Relaxed crystal structures

FeF2 (Pbcn), relaxed in r2SCAN+U:
{"group": "Pbcn", "cell": {"a": 4.815, "b": 5.623, "c": 5.412}, "sites": [["Fe", "4c", 0, 0.1553, 0.25], ["F", "8d", 0.2719, 0.3811, 0.4164]]}
